Relaxed structures: Pm-3m FeRh(100) on P-3m1 Ta2C(01-11)

6 cells of FeRh(100) on 3 of Ta2C(01-11), with [001] along [1-213]; the film is strained by +1.7% and −3.8% in the plane and +1.1% along its normal. The learned potential PET-MAD placed the film on the substrate, for up to three pairs of terminations. DFT then relaxed up to 6 Å on each side of the interface, with the rest of the substrate held and the rest of the film rigid, and the same atoms of each slab alone.

The interface (15 C, 24 Fe, 24 Rh and 30 Ta atoms), relaxed in r2SCAN+rVV10:
93
Lattice="-1.5513 5.6192 0 -9.3079 0 0 0 0 35.84" pbc="T T F"
Ta -9.306 1.061 6.896
Ta -6.203 1.061 6.896
Ta -3.1 1.061 6.896
C -9.307 5.227 6.854
C -6.204 5.227 6.854
C -3.102 5.227 6.854
Ta -7.757 3.74 7.156
Ta -4.654 3.74 7.156
Ta -1.552 3.74 7.156
Ta -9.308 5.383 9.157
Ta -6.205 5.383 9.157
Ta -3.103 5.383 9.157
C -7.757 3.861 9.275
C -4.654 3.861 9.275
C -1.551 3.861 9.275
Ta -9.309 2.329 9.453
Ta -6.207 2.329 9.453
Ta -3.104 2.329 9.453
Ta -7.757 4.098 11.459
Ta -4.654 4.098 11.459
Ta -1.551 4.098 11.459
C -9.308 2.57 11.646
C -6.205 2.57 11.646
C -3.103 2.57 11.646
Ta -7.757 1.042 11.834
Ta -4.654 1.042 11.834
Ta -1.551 1.042 11.834
Ta -9.32 2.814 13.813
Ta -6.205 2.8 13.819
Ta -3.108 2.808 13.841
C -7.764 1.277 14.002
C -4.65 1.26 13.995
C -1.559 1.284 14.024
Ta -7.763 5.375 14.195
Ta -4.648 5.354 14.175
Ta -1.571 5.385 14.17
Ta -4.653 1.385 16.16
Ta -7.812 1.533 16.161
Ta -1.603 1.475 16.223
C -0.012 0.018 16.358
Ta -9.32 4.154 16.432
C -4.636 5.515 16.359
Ta -6.107 3.971 16.486
C -7.733 5.571 16.529
Ta -3.034 4.075 16.593
Fe -6.463 1.262 18.32
Fe -0.112 0.401 18.367
Fe -3.909 2.397 18.436
Fe -1.034 2.985 18.425
Fe -7.631 4.141 18.443
Fe -4.744 5.289 18.393
Rh -8.481 2.231 19.933
Rh -5.693 3.256 19.923
Rh -2.823 4.188 19.886
Rh -2.072 1.324 19.977
Rh -9.315 5.07 20.002
Rh -4.885 0.426 20.053
Fe -3.867 2.318 21.435
Fe -1.02 3.202 21.415
Fe -4.624 5.075 21.448
Fe -0.249 0.401 21.451
Fe -6.706 1.35 21.464
Fe -7.485 4.146 21.458
Rh -4.889 0.412 22.984
Rh -2.058 1.347 22.966
Rh -8.523 2.277 22.966
Rh -5.671 3.221 22.97
Rh -2.818 4.154 22.962
Rh -9.296 5.084 22.974
Fe -0.243 0.408 24.489
Fe -6.706 1.345 24.489
Fe -3.862 2.281 24.489
Fe -1.018 3.218 24.489
Fe -7.482 4.154 24.489
Fe -4.638 5.091 24.489
Rh -4.896 0.408 25.998
Rh -2.052 1.345 25.998
Rh -8.516 2.281 25.998
Rh -5.672 3.218 25.998
Rh -2.828 4.154 25.998
Rh -9.292 5.091 25.998
Fe -0.243 0.408 27.508
Fe -6.706 1.345 27.508
Fe -3.862 2.281 27.508
Fe -1.018 3.218 27.508
Fe -7.482 4.154 27.508
Fe -4.638 5.091 27.508
Rh -4.896 0.408 29.017
Rh -2.052 1.345 29.017
Rh -8.516 2.281 29.017
Rh -5.672 3.218 29.017
Rh -2.828 4.154 29.017
Rh -9.292 5.091 29.017

The strained slab of Pm-3m FeRh(100) alone (24 Fe and 24 Rh atoms), relaxed in r2SCAN+rVV10:
48
Lattice="-1.5513 5.6192 0 -9.3079 0 0 0 0 24" pbc="T T F"
Fe -0.139 0.422 6.738
Fe -6.603 1.359 6.738
Fe -3.759 2.296 6.738
Fe -0.915 3.232 6.738
Fe -7.379 4.168 6.738
Fe -4.535 5.105 6.738
Rh -4.793 0.422 8.184
Rh -1.949 1.359 8.184
Rh -8.413 2.295 8.184
Rh -5.569 3.232 8.184
Rh -2.725 4.168 8.184
Rh -9.188 5.105 8.184
Fe -0.139 0.422 9.722
Fe -6.603 1.359 9.722
Fe -3.759 2.296 9.722
Fe -0.915 3.232 9.722
Fe -7.379 4.168 9.722
Fe -4.535 5.105 9.722
Rh -4.793 0.422 11.232
Rh -1.949 1.359 11.232
Rh -8.413 2.296 11.232
Rh -5.569 3.232 11.232
Rh -2.725 4.169 11.232
Rh -9.189 5.105 11.232
Fe -0.139 0.422 12.755
Fe -6.603 1.359 12.755
Fe -3.759 2.296 12.755
Fe -0.915 3.232 12.755
Fe -7.379 4.168 12.755
Fe -4.535 5.105 12.755
Rh -4.793 0.422 14.264
Rh -1.949 1.359 14.264
Rh -8.413 2.296 14.264
Rh -5.569 3.232 14.264
Rh -2.725 4.168 14.264
Rh -9.189 5.105 14.264
Fe -0.139 0.422 15.773
Fe -6.603 1.359 15.773
Fe -3.759 2.296 15.773
Fe -0.915 3.232 15.773
Fe -7.379 4.168 15.773
Fe -4.535 5.105 15.773
Rh -4.793 0.422 17.282
Rh -1.949 1.359 17.282
Rh -8.413 2.296 17.282
Rh -5.569 3.232 17.282
Rh -2.725 4.168 17.282
Rh -9.189 5.105 17.282

The interface (15 C, 24 Fe, 24 Rh and 30 Ta atoms), relaxed in r2SCAN+rVV10:
93
Lattice="-1.5513 5.6192 0 -9.3079 0 0 0 0 35.84" pbc="T T F"
Ta -9.306 1.061 6.846
Ta -6.203 1.061 6.846
Ta -3.1 1.061 6.846
C -9.307 5.227 6.804
C -6.204 5.227 6.804
C -3.102 5.227 6.804
Ta -7.757 3.74 7.105
Ta -4.654 3.74 7.105
Ta -1.552 3.74 7.105
Ta -9.308 5.383 9.107
Ta -6.205 5.383 9.107
Ta -3.103 5.383 9.107
C -7.757 3.861 9.224
C -4.654 3.861 9.224
C -1.551 3.861 9.224
Ta -9.309 2.329 9.403
Ta -6.207 2.329 9.403
Ta -3.104 2.329 9.403
Ta -7.757 4.098 11.408
Ta -4.654 4.098 11.408
Ta -1.551 4.098 11.408
C -9.308 2.57 11.596
C -6.205 2.57 11.596
C -3.103 2.57 11.596
Ta -7.757 1.042 11.784
Ta -4.654 1.042 11.784
Ta -1.551 1.042 11.784
Ta -9.318 2.8 13.801
Ta -6.224 2.809 13.773
Ta -3.104 2.79 13.771
C -7.768 1.277 13.992
C -4.662 1.275 13.96
C -1.551 1.26 13.966
Ta -7.775 5.383 14.1
Ta -4.665 5.371 14.113
Ta -1.552 5.356 14.101
Ta -4.683 1.489 16.124
Ta -1.548 1.4 16.152
Ta -7.811 1.462 16.205
C -1.537 5.516 16.306
C -7.76 5.614 16.29
Ta -3.049 4.017 16.419
Ta -6.207 4.133 16.419
C -4.631 5.562 16.38
Ta -9.243 4.078 16.476
Rh -6.349 0.403 18.375
Rh -3.453 1.403 18.393
Rh -0.707 2.396 18.415
Rh -1.52 5.228 18.432
Rh -7.239 3.122 18.46
Rh -4.448 4.158 18.52
Fe -1.76 0.439 19.924
Fe -8.23 1.353 19.902
Fe -5.352 2.273 19.882
Fe -2.528 3.269 19.871
Fe -8.989 4.223 19.869
Fe -6.18 5.146 19.927
Rh -6.416 0.442 21.432
Rh -3.56 1.384 21.438
Rh -0.72 2.327 21.419
Rh -7.184 3.246 21.421
Rh -4.348 4.184 21.445
Rh -1.498 5.124 21.427
Fe -1.752 0.445 22.938
Fe -8.223 1.383 22.936
Fe -5.38 2.317 22.939
Fe -2.53 3.253 22.939
Fe -8.992 4.185 22.934
Fe -6.154 5.122 22.941
Rh -6.41 0.443 24.461
Rh -3.566 1.379 24.461
Rh -0.722 2.316 24.461
Rh -7.186 3.252 24.461
Rh -4.342 4.189 24.461
Rh -1.498 5.125 24.461
Fe -1.756 0.443 25.97
Fe -8.22 1.379 25.97
Fe -5.376 2.316 25.97
Fe -2.532 3.252 25.97
Fe -8.996 4.189 25.97
Fe -6.152 5.125 25.97
Rh -6.41 0.443 27.479
Rh -3.566 1.379 27.479
Rh -0.722 2.316 27.479
Rh -7.186 3.252 27.479
Rh -4.342 4.189 27.479
Rh -1.498 5.125 27.479
Fe -1.756 0.443 28.988
Fe -8.22 1.379 28.988
Fe -5.376 2.316 28.988
Fe -2.532 3.252 28.988
Fe -8.996 4.189 28.988
Fe -6.152 5.125 28.988

The strained slab of Pm-3m FeRh(100) alone (24 Fe and 24 Rh atoms), relaxed in r2SCAN+rVV10:
48
Lattice="-1.5513 5.6192 0 -9.3079 0 0 0 0 24" pbc="T T F"
Rh -6.431 0.453 6.814
Rh -3.587 1.389 6.814
Rh -0.743 2.326 6.814
Rh -7.207 3.262 6.814
Rh -4.363 4.199 6.814
Rh -1.519 5.135 6.814
Fe -1.778 0.452 8.152
Fe -8.241 1.389 8.152
Fe -5.397 2.325 8.152
Fe -2.553 3.262 8.152
Fe -9.017 4.199 8.152
Fe -6.173 5.135 8.152
Rh -6.431 0.452 9.737
Rh -3.587 1.389 9.737
Rh -0.743 2.325 9.737
Rh -7.207 3.262 9.737
Rh -4.363 4.198 9.737
Rh -1.519 5.135 9.737
Fe -1.778 0.452 11.223
Fe -8.242 1.389 11.223
Fe -5.397 2.325 11.223
Fe -2.553 3.262 11.223
Fe -9.017 4.198 11.223
Fe -6.173 5.135 11.223
Rh -6.432 0.452 12.755
Rh -3.588 1.388 12.755
Rh -0.744 2.325 12.755
Rh -7.207 3.261 12.755
Rh -4.363 4.198 12.755
Rh -1.519 5.135 12.755
Fe -1.778 0.452 14.264
Fe -8.242 1.388 14.264
Fe -5.398 2.325 14.264
Fe -2.554 3.261 14.264
Fe -9.017 4.198 14.264
Fe -6.173 5.135 14.264
Rh -6.432 0.452 15.773
Rh -3.588 1.388 15.773
Rh -0.744 2.325 15.773
Rh -7.207 3.261 15.773
Rh -4.363 4.198 15.773
Rh -1.519 5.135 15.773
Fe -1.778 0.452 17.282
Fe -8.242 1.388 17.282
Fe -5.398 2.325 17.282
Fe -2.554 3.261 17.282
Fe -9.017 4.198 17.282
Fe -6.173 5.135 17.282
